Relaxed point defects in HfZr2N4 (Cmcm)

Each is one defect in a periodic cell, named by the atoms that it adds and removes. Nearby atoms may have rearranged, and its site needn't be the most stable one. Unless it was free, the lattice is the bulk crystal's, which may come from another functional.

One interstitial Zr atom (Hf14N56Zr29, charge +4), loosely relaxed in r2SCAN:
99
Lattice="0 -10.4323 0 0 0 10.4818 -10.8924 -5.2161 0" pbc="T T T"
Zr -9.48 -6.765 0.377
Zr -6.076 -6.762 0.384
Zr -7.775 -11.777 0.709
Zr -10.888 -11.87 0.762
Zr -4.669 -11.874 0.767
Zr -3.071 -6.66 0.797
Zr -1.587 -1.452 0.802
N -7.78 -8.146 1.171
N -9.323 -13.273 1.308
N -6.244 -13.277 1.307
N -4.655 -8.105 1.271
N -1.534 -8.101 1.305
N -3.137 -2.882 1.306
N -0.01 -2.888 1.27
Zr -7.789 -6.573 2.509
N -7.78 -10.662 2.572
N -4.661 -10.677 2.575
N -1.536 -10.65 2.578
N -0.011 -5.461 2.576
N -3.137 -5.436 2.578
Hf -7.783 -14.098 2.682
Hf -3.1 -9.227 2.717
Hf -0.024 -9.175 2.721
N -9.301 -5.338 2.672
N -6.269 -5.347 2.67
Hf -4.65 -3.967 2.736
Hf -1.571 -4.016 2.718
Hf -9.402 -9.283 2.774
Hf -6.159 -9.275 2.773
N -9.317 -13.182 3.998
N -6.253 -13.183 4
N -4.662 -7.962 3.987
N -1.542 -7.987 3.964
N -7.782 -7.917 4.027
N -3.136 -2.765 3.967
N -0.013 -2.744 3.987
Zr -3.076 -6.518 4.437
Zr -1.584 -1.306 4.431
Zr -10.891 -11.743 4.465
Zr -7.776 -11.675 4.49
Zr -4.662 -11.735 4.462
Zr -9.457 -6.509 4.796
Zr -6.099 -6.509 4.791
N -9.34 -10.251 5.001
N -6.22 -10.251 5.007
N -3.112 -10.297 5.076
N -4.643 -5.081 5.141
N -1.555 -5.077 5.062
N -0.026 -10.306 5.163
N -7.782 -5.212 5.447
Zr -7.777 -9.029 6.034
Zr -4.62 -9.02 6.011
Zr -1.549 -8.987 6.031
Zr -3.118 -3.765 6.03
Zr -0.042 -3.808 6.009
Zr -9.326 -14.15 6.077
Zr -6.231 -3.714 6.076
N -3.108 -7.541 6.541
N -0.009 -7.533 6.55
N -1.559 -2.33 6.539
N -7.781 -12.739 6.565
N -9.347 -7.609 6.555
N -6.214 -7.602 6.557
N -4.66 -2.315 6.551
N -7.781 -10.225 7.764
N -4.668 -10.216 7.791
N -1.574 -10.189 7.823
Hf -7.773 -6.304 7.798
N -6.179 -4.956 7.848
N -3.089 -4.972 7.821
N 0.001 -5.002 7.788
Hf -3.104 -11.658 7.95
Hf -4.607 -6.411 7.933
Hf -1.555 -6.447 7.95
N -9.375 -4.958 7.85
Hf -0.052 -1.194 7.924
Hf -9.347 -11.652 8.004
Hf -6.204 -11.65 8.006
N -9.363 -7.715 9.093
N -6.193 -7.714 9.097
N -10.875 -12.887 9.221
N -7.777 -12.902 9.219
N -3.083 -7.657 9.201
N -4.678 -2.453 9.221
N -1.576 -2.44 9.201
Zr -7.779 -9.165 9.562
Zr -4.602 -9.187 9.631
Zr -0.064 -3.973 9.625
Zr -9.328 -14.324 9.729
Zr -1.547 -9.118 9.693
Zr -6.235 -3.888 9.727
Zr -3.123 -3.897 9.688
N -9.336 -10.575 10.243
N -6.227 -10.576 10.238
N -3.114 -10.558 10.331
N -4.642 -5.358 10.308
N -1.554 -5.337 10.334
N -0.022 -0.137 10.314
N -7.779 -5.369 10.382

N in place of one Hf atom (Hf13N57Zr28, charge +1), loosely relaxed in r2SCAN:
98
Lattice="0 -10.4323 0 0 0 10.4818 -10.8924 -5.2161 0" pbc="T T T"
N -9.337 -10.405 0.013
N -6.184 -10.354 0.043
N -7.809 -5.192 0.037
N -1.557 -5.186 0.014
N -3.081 -10.394 0.067
N -4.71 -5.13 0.057
Zr -9.336 -6.685 0.497
Zr -1.547 -1.47 0.503
Zr -7.765 -11.72 0.75
Zr -3.119 -6.5 0.743
Zr -4.634 -11.752 0.812
Zr -6.246 -6.529 0.807
Zr -10.887 -11.914 0.891
N -9.199 -13.183 1.197
N -1.696 -7.965 1.198
N -6.228 -13.216 1.305
N -10.891 -8.001 1.261
N -7.812 -8 1.271
N -4.67 -8.002 1.304
N -3.084 -2.784 1.272
N -10.89 -10.652 2.627
N -7.762 -10.62 2.623
N -4.559 -10.608 2.633
N -1.181 -10.558 2.624
N -0.007 -10.431 2.621
Hf -9.322 -9.166 2.592
Hf -6.185 -9.204 2.605
Hf -3.094 -9.007 2.563
N -6.343 -5.391 2.629
N -3.13 -5.405 2.622
N -9.726 -5.301 2.619
Hf -4.715 -3.998 2.606
Hf -1.577 -3.955 2.592
Hf -7.803 -3.787 2.575
N -6.22 -13.235 3.92
N -7.811 -8.025 3.95
N -4.68 -8.025 3.921
N -3.081 -2.808 3.949
N -9.193 -13.22 4.018
N -10.89 -8.029 3.957
N -1.704 -8.01 4.015
Zr 0 -6.733 4.332
Zr -4.638 -11.785 4.436
Zr -6.249 -6.563 4.437
Zr -7.764 -11.762 4.475
Zr -3.127 -6.55 4.475
Zr -9.337 -6.722 4.728
Zr -1.55 -1.507 4.725
N -6.189 -10.405 5.243
N -4.707 -5.178 5.216
N -9.335 -10.469 5.281
N -3.093 -10.483 5.297
N -7.804 -5.265 5.29
N -1.56 -5.253 5.274
N 0 -0.113 5.471
Zr -9.338 -14.273 5.985
Zr -7.744 -9.105 6.046
Zr -1.559 -9.057 5.985
Zr -4.655 -9.047 6.01
Zr -0.003 -4.014 6.026
Zr -3.153 -3.889 6.044
Zr -6.243 -3.827 6.016
N -7.754 -12.797 6.538
N -6.213 -7.604 6.513
N -3.137 -7.58 6.537
N -0.001 -7.621 6.493
N -4.676 -2.392 6.512
N -9.313 -7.651 6.552
N -1.574 -2.44 6.55
Hf -9.31 -11.68 7.83
Hf -6.216 -11.658 7.843
Hf -3.131 -11.604 7.807
Hf -4.667 -6.456 7.844
Hf -1.576 -6.464 7.831
Hf -7.75 -6.389 7.819
N -7.773 -10.199 7.867
N -4.668 -10.173 7.868
N -1.604 -10.159 7.864
Hf -10.887 -6.317 7.855
N -6.214 -4.957 7.866
N -3.123 -4.983 7.865
N -0.001 -5.024 7.863
N -9.284 -4.943 7.861
N -10.89 -12.807 9.203
N -7.755 -12.77 9.164
N -9.306 -7.621 9.151
N -6.206 -7.578 9.194
N -3.133 -7.553 9.164
N -4.68 -2.358 9.193
N -1.583 -2.407 9.153
Zr -9.336 -14.242 9.721
Zr -7.737 -9.062 9.666
Zr -4.648 -9.021 9.711
Zr -1.557 -9.026 9.722
Zr 0.001 -3.986 9.686
Zr -6.244 -3.799 9.701
Zr -3.156 -3.842 9.659
N 0 -0.082 10.25

N in place of one Hf atom (Hf13N57Zr28, charge -1), loosely relaxed in r2SCAN:
98
Lattice="0 -10.4323 0 0 0 10.4818 -10.8924 -5.2161 0" pbc="T T T"
N -3.082 -10.435 0.011
N -7.81 -5.226 0
N -4.71 -5.182 0
Zr -9.358 -6.658 0.632
Zr -1.527 -1.441 0.634
Zr -7.751 -11.771 0.769
Zr -4.63 -11.783 0.795
Zr -6.259 -6.561 0.794
Zr -3.141 -6.551 0.768
Zr -10.891 -11.932 0.878
N -9.203 -13.214 1.213
N -1.692 -7.993 1.212
N -6.205 -13.231 1.291
N -7.814 -8.021 1.281
N -4.695 -8.019 1.292
N 0 -2.878 1.254
N -3.079 -2.803 1.28
N -7.736 -10.622 2.613
N -4.534 -10.619 2.614
N -1.17 -10.644 2.577
Hf -9.313 -9.194 2.629
Hf -6.111 -9.209 2.618
Hf -2.903 -9.117 2.631
N -0.003 -5.454 2.612
N -9.729 -5.437 2.577
N -6.371 -5.401 2.614
N -3.161 -5.4 2.612
Hf -4.802 -3.995 2.623
Hf -1.594 -3.971 2.624
Hf -8.015 -3.906 2.631
N -0.001 -10.03 2.779
N -6.203 -13.218 3.942
N -4.693 -8.011 3.94
N -9.191 -13.204 4.034
N -7.813 -8.006 3.955
N -1.704 -7.985 4.035
N -3.079 -2.787 3.955
N -0.001 -2.837 3.967
Zr -10.887 -11.936 4.334
Zr -4.626 -11.772 4.436
Zr -6.254 -6.556 4.437
Zr -7.745 -11.757 4.46
Zr -3.139 -6.536 4.463
Zr -9.354 -6.646 4.612
Zr -1.527 -1.426 4.609
N -9.335 -10.425 5.217
N -6.184 -10.383 5.223
N -3.081 -10.411 5.204
N -7.813 -5.204 5.213
N -4.713 -5.156 5.198
N -1.561 -5.215 5.225
N -0.002 -0.09 5.496
Zr -9.336 -14.255 6.002
Zr -7.761 -9.068 6.02
Zr -4.657 -9.031 6.007
Zr -1.555 -9.036 6.002
Zr -0.001 -3.956 6.003
Zr -6.233 -3.812 6.011
Zr -3.128 -3.845 6.022
N -9.316 -7.615 6.526
N -6.224 -7.584 6.522
N 0 -7.594 6.508
N -4.663 -2.369 6.523
N -1.571 -2.398 6.522
N -7.748 -12.781 6.55
N -3.142 -7.56 6.55
N -10.888 -10.227 7.846
N -3.124 -4.97 7.849
Hf -9.309 -11.659 7.88
Hf -6.214 -11.646 7.863
Hf -3.117 -11.631 7.868
N -7.77 -10.188 7.851
N -4.656 -10.179 7.855
N -1.613 -10.161 7.859
Hf -7.763 -6.42 7.867
Hf -4.665 -6.441 7.866
Hf -1.573 -6.437 7.874
Hf -10.888 -6.328 7.858
N -6.224 -4.963 7.852
N -9.274 -4.946 7.858
N -10.89 -12.821 9.215
N -7.749 -12.79 9.177
N -9.324 -7.628 9.174
N -6.223 -7.593 9.194
N -3.138 -7.575 9.174
N -4.664 -2.375 9.195
N -1.565 -2.412 9.172
Zr -9.339 -14.275 9.726
Zr -7.768 -9.081 9.689
Zr -1.557 -9.054 9.724
Zr -4.663 -9.042 9.71
Zr -3.125 -3.862 9.686
Zr -0.002 -3.949 9.699
Zr -6.229 -3.826 9.7
N 0 -0.102 10.239
N -9.332 -10.458 10.441
N -1.566 -5.245 10.439
N -6.187 -10.401 10.476

N in place of one Zr atom (Hf14N57Zr27, charge +1), loosely relaxed in r2SCAN:
98
Lattice="0 -10.4323 0 0 0 10.4818 -10.8924 -5.2161 0" pbc="T T T"
N -10.862 -15.523 0.06
N -6.227 -10.368 0.051
N -9.183 -10.148 0.221
N -4.681 -5.082 0.173
N -1.646 -5 0.217
Zr -1.526 -1.312 0.646
Zr -4.643 -11.756 0.732
Zr -7.717 -11.649 0.73
Zr -6.13 -6.564 0.744
Zr -9.294 -6.454 0.669
Zr -2.923 -6.564 0.83
N -0.004 -2.797 1.22
N -6.245 -13.191 1.254
N -9.907 -12.737 1.263
N -1.774 -8.241 1.325
N -4.705 -8.061 1.273
N -7.773 -7.953 1.268
N -3.092 -2.764 1.264
N -10.458 -11.834 1.764
Hf -9.211 -9.107 2.308
N -10.85 -10.935 2.446
Hf -1.645 -3.918 2.366
Hf -4.694 -4.014 2.459
N -1.636 -10.76 2.615
N -4.7 -10.689 2.615
N -7.817 -10.65 2.633
Hf -6.185 -9.201 2.582
Hf -3.149 -9.21 2.641
N -6.163 -5.503 2.648
N -9.356 -5.437 2.589
Hf -0.157 -9.356 2.716
N -3.069 -5.438 2.664
Hf -7.734 -4.218 3.046
N -9.336 -13.257 3.896
N -7.772 -8.077 3.922
N -4.673 -8.069 3.948
N -0.002 -2.954 3.853
N -3.131 -2.882 3.922
N -6.211 -13.287 3.974
N -1.565 -8.072 3.968
Zr -4.67 -11.851 4.423
Zr -7.78 -11.795 4.441
Zr -9.371 -6.714 4.391
Zr -1.576 -1.47 4.414
Zr -6.201 -6.653 4.491
Zr -3.104 -6.602 4.489
Zr -0.021 -6.722 4.656
N -0.023 -10.434 5.049
N -7.777 -5.155 5.011
N -3.12 -10.482 5.244
N -6.234 -10.479 5.278
N -9.348 -10.566 5.411
N -4.659 -5.33 5.415
N -1.545 -5.335 5.394
Zr -9.332 -14.358 5.952
Zr -1.588 -9.187 6.03
Zr -7.788 -9.078 6.032
Zr -4.668 -9.12 6.011
Zr -0.001 -3.914 6.035
Zr -6.196 -3.837 6.044
Zr -3.114 -3.847 6.061
N -10.867 -12.915 6.457
N -7.788 -12.872 6.507
N -3.109 -7.668 6.506
N -9.351 -7.596 6.463
N -6.259 -7.616 6.514
N -4.666 -2.405 6.527
N -1.525 -2.427 6.507
Hf -9.326 -11.638 7.711
Hf -4.684 -6.393 7.731
Hf -6.203 -11.637 7.83
Hf -1.561 -6.448 7.757
N -9.362 -5.005 7.775
N -10.891 -10.217 7.897
N -7.775 -10.192 7.873
N -4.698 -10.177 7.868
N -1.503 -10.225 7.865
Hf -7.771 -6.42 7.944
N -6.247 -4.96 7.858
N -3.108 -4.98 7.887
Hf -0.023 -1.345 7.864
Hf -3.101 -11.584 7.953
N -0.005 -7.662 8.971
N -7.847 -12.763 9.223
N -9.335 -7.573 9.164
N -6.168 -7.532 9.181
N -3.081 -7.523 9.185
N -4.71 -2.359 9.186
N -1.528 -2.381 9.182
Zr -9.379 -14.253 9.468
Zr -7.776 -8.998 9.667
Zr -4.616 -8.98 9.686
Zr -1.505 -8.916 9.736
Zr -3.118 -3.839 9.695
Zr -10.886 -9.218 9.845
Zr -6.247 -3.785 9.757
N -3.123 -10.497 10.292
N -7.809 -5.218 10.319

N in place of one Zr atom (Hf14N57Zr27, charge -1), loosely relaxed in r2SCAN:
98
Lattice="0 -10.4323 0 0 0 10.4818 -10.8924 -5.2161 0" pbc="T T T"
N -7.772 -5.161 0.014
N -0.002 -10.269 0.148
N -1.682 -4.975 0.147
N -6.219 -10.269 0.183
N -9.218 -10.153 0.197
N -4.68 -5.067 0.155
Zr -4.743 -11.732 0.735
Zr -9.314 -6.465 0.682
Zr -6.157 -6.509 0.743
Zr -1.585 -1.26 0.682
Zr -7.95 -11.726 0.785
Zr -2.958 -6.518 0.792
N -0.014 -2.811 1.24
N -9.182 -13.372 1.278
N -6.218 -13.221 1.255
N -1.733 -8.173 1.284
N -4.687 -8.007 1.251
N -7.794 -7.95 1.253
N -3.11 -2.741 1.26
N -0.014 -6.338 1.552
Hf -6.158 -9.24 2.442
Hf -0.004 -9.166 2.379
Hf -9.2 -9.062 2.372
Hf -1.7 -3.831 2.409
N -0.016 -5.69 2.507
Hf -4.736 -4.007 2.465
N -4.677 -10.693 2.639
N -1.539 -10.7 2.63
Hf -3.072 -9.225 2.607
N -9.354 -5.482 2.632
N -6.213 -5.473 2.639
Hf -7.819 -4.005 2.567
N -7.843 -10.647 2.655
N -3.053 -5.426 2.656
N -9.352 -13.308 3.921
N -6.227 -13.31 3.92
N -7.781 -8.088 3.908
N -4.652 -8.09 3.925
N -1.534 -8.087 3.925
N -3.103 -2.872 3.91
N 0 -2.933 3.888
Zr -4.667 -11.871 4.432
Zr -9.341 -6.66 4.417
Zr -6.216 -6.664 4.423
Zr -1.543 -1.425 4.429
Zr -7.79 -11.86 4.455
Zr -3.097 -6.631 4.457
Zr -10.886 -12.021 4.674
N -3.102 -10.517 5.285
N -7.781 -5.325 5.322
N -9.342 -10.594 5.418
N -6.224 -10.564 5.365
N -10.888 -5.376 5.381
N -1.542 -5.371 5.411
N -4.661 -5.341 5.36
Zr -7.784 -9.106 6.019
Zr -4.681 -9.117 6.005
Zr -6.215 -3.912 6.002
Zr -3.109 -3.878 6.024
Zr -0.003 -3.926 6.015
Zr -9.314 -14.428 6.057
Zr -1.579 -9.2 6.064
N -10.884 -12.927 6.497
N -7.769 -12.897 6.487
N -9.333 -7.678 6.5
N -6.227 -7.659 6.488
N -3.108 -7.678 6.492
N -1.546 -2.457 6.506
N -4.653 -2.438 6.491
Hf -9.32 -11.646 7.728
Hf -6.201 -11.642 7.731
Hf -4.68 -6.424 7.747
Hf -1.562 -6.425 7.747
Hf -10.887 -6.498 7.794
Hf -7.79 -6.416 7.815
Hf -3.096 -11.631 7.858
N -10.885 -10.223 7.9
N -7.767 -10.194 7.878
N -4.676 -10.185 7.871
N -1.545 -10.21 7.901
N -9.344 -4.992 7.901
N -6.218 -4.971 7.873
N -3.124 -4.978 7.872
N -0.008 -7.629 9.013
N -7.809 -12.728 9.169
N -9.347 -7.551 9.159
N -6.19 -7.531 9.153
N -3.096 -7.518 9.168
N -4.716 -2.318 9.158
N -1.552 -2.341 9.164
Zr -9.386 -14.116 9.705
Zr -7.777 -8.99 9.672
Zr -4.649 -8.983 9.706
Zr -1.521 -8.905 9.707
Zr -6.259 -3.764 9.705
Zr -3.126 -3.796 9.674
Zr -0.01 -3.952 9.826
N -3.132 -10.404 10.449

N in place of one Zr atom (Hf14N57Zr27, charge -3), loosely relaxed in r2SCAN:
98
Lattice="0 -10.4323 0 0 0 10.4818 -10.8924 -5.2161 0" pbc="T T T"
N -6.19 -10.398 0.028
N -4.718 -5.172 0.004
N 0.001 -10.31 0.158
N -9.138 -10.164 0.27
N -0.827 -5.876 0.373
Zr -1.584 -1.388 0.736
Zr -7.958 -11.799 0.809
Zr -4.757 -11.798 0.782
Zr -6.147 -6.582 0.758
Zr -9.287 -6.548 0.754
Zr -2.989 -6.676 0.86
N -9.172 -13.448 1.273
N -6.23 -13.284 1.291
N -1.807 -8.381 1.295
N -4.662 -8.058 1.308
N -7.73 -7.966 1.285
N -3.111 -2.86 1.269
N -0.045 -2.855 1.266
Hf -0.021 -9.2 2.254
Hf -9.342 -9.319 2.364
N -1.533 -10.758 2.627
N -4.678 -10.695 2.617
Hf -6.204 -9.195 2.602
N -9.342 -5.494 2.614
N -6.211 -5.451 2.614
N -3.073 -5.433 2.624
Hf -4.675 -4.002 2.588
N -7.755 -10.682 2.654
N -0.03 -5.343 2.746
Hf -7.812 -3.988 2.691
Hf -1.529 -3.928 2.706
Hf -3.074 -9.269 2.763
N -9.303 -13.255 3.934
N -1.558 -8.036 3.926
N -6.206 -13.257 3.964
N -7.738 -8.063 3.97
N -4.674 -8.038 3.971
N -3.115 -2.84 3.989
N -0.024 -2.822 3.997
Zr -10.876 -11.863 4.362
Zr -9.33 -6.663 4.398
Zr -6.219 -6.583 4.446
Zr -7.769 -11.787 4.501
Zr -4.668 -11.807 4.467
Zr -3.104 -6.552 4.48
Zr -1.548 -1.368 4.474
N -3.105 -10.368 5.12
N -7.777 -5.198 5.169
N -6.21 -10.45 5.289
N -4.657 -5.219 5.256
N -9.313 -10.53 5.431
N -10.888 -5.316 5.384
N -1.569 -5.279 5.377
Zr -9.337 -14.352 5.984
Zr -10.884 -9.126 6.034
Zr -1.54 -9.093 5.995
Zr -4.672 -9.046 6.017
Zr -6.217 -3.858 6.013
Zr -7.778 -9.028 6.069
Zr -3.106 -3.798 6.078
N -10.883 -12.85 6.433
N -7.763 -12.853 6.521
N -9.331 -7.629 6.527
N -6.201 -7.595 6.547
N -3.096 -7.62 6.519
N -4.677 -2.384 6.541
N -1.541 -2.417 6.542
Hf -9.339 -11.659 7.699
Hf -1.548 -6.46 7.699
Hf -6.22 -11.651 7.845
Hf -0.014 -1.243 7.763
N -10.888 -10.22 7.911
N -7.772 -10.193 7.886
N -4.679 -10.169 7.854
N -1.545 -10.176 7.851
Hf -4.682 -6.438 7.895
N -9.349 -4.976 7.857
N -6.208 -4.966 7.861
N -3.098 -4.983 7.897
Hf -7.805 -6.36 8.007
Hf -3.085 -11.559 8.072
N -0.02 -7.625 9.008
N -7.822 -12.747 9.189
N -9.365 -7.602 9.191
N -6.14 -7.581 9.205
N -3.074 -7.535 9.212
N -4.736 -2.381 9.191
N -1.513 -2.343 9.188
Zr -9.39 -14.164 9.705
Zr -7.736 -9.058 9.708
Zr -4.636 -9.079 9.715
Zr -1.515 -8.965 9.709
Zr -6.274 -3.84 9.73
Zr -3.208 -3.815 9.681
Zr -10.821 -9.121 9.787
N -3.141 -10.589 10.236
N -7.794 -5.32 10.28
N -1.712 -5.103 10.428

N in place of one Zr atom (Hf14N57Zr27, charge -2, atomic moments summing to 0.7 μB), loosely relaxed in r2SCAN:
98
Lattice="0 -10.4323 0 0 0 10.4818 -10.8924 -5.2161 0" pbc="T T T"
N -6.201 -10.401 0.017
N -4.705 -5.164 0.046
N -0.002 -10.294 0.156
N -9.198 -10.157 0.234
N -0.773 -5.962 0.398
Zr -1.585 -1.383 0.739
Zr -7.984 -11.801 0.803
Zr -4.767 -11.792 0.788
Zr -6.189 -6.57 0.754
Zr -9.299 -6.524 0.769
Zr -3.093 -6.751 0.895
N -0.04 -2.851 1.249
N -9.181 -13.444 1.266
N -6.244 -13.266 1.285
N -1.811 -8.348 1.301
N -4.699 -8.06 1.305
N -7.748 -7.969 1.275
N -3.098 -2.861 1.276
Hf -0.009 -9.185 2.268
Hf -9.366 -9.311 2.355
N -1.527 -10.755 2.63
N -7.772 -10.678 2.642
N -4.685 -10.694 2.617
Hf -6.226 -9.194 2.603
N -9.347 -5.485 2.623
N -6.213 -5.455 2.615
N -3.067 -5.443 2.617
Hf -4.675 -4.013 2.564
Hf -7.803 -3.984 2.686
Hf -1.543 -3.925 2.718
Hf -3.072 -9.297 2.807
N -0.037 -5.338 2.757
N -9.305 -13.26 3.932
N -1.55 -8.039 3.938
N -6.205 -13.26 3.959
N -7.739 -8.058 3.967
N -4.672 -8.037 3.972
N -3.107 -2.843 3.996
N -0.021 -2.825 3.992
Zr -10.874 -11.861 4.369
Zr -9.33 -6.664 4.407
Zr -7.764 -11.787 4.491
Zr -4.666 -11.827 4.466
Zr -6.214 -6.585 4.45
Zr -3.103 -6.546 4.486
Zr -1.537 -1.371 4.486
N -3.103 -10.359 5.09
N -7.773 -5.203 5.181
N -6.21 -10.455 5.285
N -4.654 -5.228 5.273
N -9.314 -10.54 5.443
N -10.883 -5.328 5.425
N -1.565 -5.281 5.381
Zr -9.329 -14.336 5.98
Zr -10.884 -9.124 6.025
Zr -1.542 -9.082 5.989
Zr -4.67 -9.049 6.003
Zr -6.218 -3.857 6.014
Zr -7.782 -9.035 6.054
Zr -3.103 -3.801 6.089
N -10.882 -12.85 6.436
N -7.762 -12.844 6.516
N -9.326 -7.628 6.515
N -6.202 -7.6 6.542
N -3.096 -7.619 6.52
N -4.675 -2.384 6.538
N -1.539 -2.414 6.538
Hf -9.334 -11.648 7.702
Hf -1.544 -6.458 7.696
Hf -10.887 -6.402 7.695
Hf -6.217 -11.646 7.834
N -4.671 -10.178 7.845
N -7.765 -10.19 7.884
N -1.551 -10.173 7.855
Hf -4.677 -6.434 7.881
N -9.332 -4.963 7.856
N -6.202 -4.96 7.866
N -3.086 -4.989 7.916
N -0.001 -4.994 7.917
Hf -7.78 -6.366 7.972
Hf -3.079 -11.567 8.076
N -0.029 -7.643 8.997
N -7.815 -12.749 9.188
N -9.347 -7.571 9.172
N -6.155 -7.583 9.196
N -3.089 -7.532 9.229
N -4.702 -2.414 9.206
N -1.529 -2.372 9.205
Zr -9.398 -14.161 9.693
Zr -7.718 -9.065 9.71
Zr -4.639 -9.09 9.696
Zr -10.769 -8.996 9.708
Zr -1.533 -8.967 9.704
Zr -6.29 -3.83 9.732
Zr -3.207 -3.824 9.71
N -3.14 -10.582 10.236
N -7.79 -5.304 10.302
N -1.602 -5.197 10.479

Hf in place of one N atom (Hf15N55Zr28, charge +3), loosely relaxed in r2SCAN:
98
Lattice="0 -10.4323 0 0 0 10.4818 -10.8924 -5.2161 0" pbc="T T T"
N -6.217 -10.42 0.021
N -4.677 -5.197 0.041
N -3.129 -10.449 0.055
N -7.763 -5.23 0.062
N -10.89 -15.572 0.283
Zr -7.738 -11.777 0.779
Zr -4.678 -11.784 0.803
Zr -6.214 -6.563 0.805
Zr -3.15 -6.565 0.783
Zr 0 -6.575 0.752
Zr -9.34 -6.643 0.869
Zr -1.555 -1.431 0.868
N -6.224 -13.274 1.289
N -9.348 -13.221 1.282
N -7.787 -8.079 1.309
N -4.672 -8.059 1.292
N -1.548 -8.006 1.284
N -3.108 -2.86 1.313
N 0 -2.894 1.315
Hf -10.884 -14.526 2.487
N 0 -5.441 2.53
N -4.693 -10.673 2.623
N -7.795 -10.646 2.584
Hf -6.22 -9.184 2.593
Hf -3.167 -9.22 2.619
N -6.212 -5.464 2.625
N -3.099 -5.436 2.589
Hf -7.714 -3.992 2.607
Hf -4.666 -3.973 2.594
N -1.583 -10.687 2.657
N -9.312 -5.476 2.66
Hf -9.312 -9.181 2.759
Hf -1.578 -3.966 2.761
N -6.207 -13.275 3.934
N -9.316 -13.207 3.851
N -4.69 -8.054 3.944
N -1.582 -7.983 3.864
N -7.795 -8.032 3.979
N -3.098 -2.822 3.975
N -0.002 -2.794 3.991
Zr -10.887 -11.711 4.266
Zr -4.666 -11.811 4.445
Zr -7.719 -11.715 4.409
Zr -6.222 -6.591 4.448
Zr -3.161 -6.502 4.413
Zr -9.351 -6.564 4.515
Zr -1.536 -1.347 4.511
N -9.353 -10.361 5.056
N -1.543 -5.137 5.055
N -3.151 -10.402 5.159
N -7.745 -5.202 5.188
N -10.891 -15.561 5.343
N -6.226 -10.442 5.276
N -4.672 -5.216 5.263
Zr -9.099 -14.182 5.627
Zr -1.787 -8.977 5.634
Zr -10.882 -9.132 5.971
Zr -4.743 -9.065 6.039
Zr -7.8 -9.045 6.008
Zr -3.084 -3.817 6.009
Zr -6.142 -3.84 6.05
N -7.787 -12.796 6.501
N -6.244 -7.572 6.542
N -3.095 -7.564 6.512
N -4.646 -2.355 6.535
N -9.341 -7.598 6.559
N -1.561 -2.377 6.559
Hf -10.889 -14.22 7.628
Hf -6.178 -11.639 7.823
Hf -10.885 -6.702 7.848
Hf -4.726 -6.445 7.818
N -0.005 -4.999 7.838
Hf -3.107 -11.69 7.908
N -4.624 -10.19 7.86
N -1.503 -10.204 7.925
N -7.725 -10.135 7.868
Hf -7.779 -6.477 7.889
N -9.39 -4.993 7.925
N -6.257 -4.972 7.866
N -3.172 -4.918 7.865
Hf -1.703 -6.288 8.134
Hf -9.215 -11.486 8.165
N -10.889 -12.914 9.133
N -7.75 -12.828 9.232
N -9.355 -7.594 9.221
N -6.24 -7.574 9.184
N -3.14 -7.613 9.234
N -4.649 -2.362 9.188
N -1.538 -2.379 9.227
Zr -4.713 -9.056 9.685
Zr -7.769 -9.035 9.731
Zr -0.007 -3.868 9.716
Zr -6.183 -3.831 9.682
Zr -3.128 -3.829 9.733
Zr -9.213 -14.316 9.982
Zr -1.679 -9.1 9.981
N -9.329 -10.564 10.237
N -1.569 -5.343 10.245
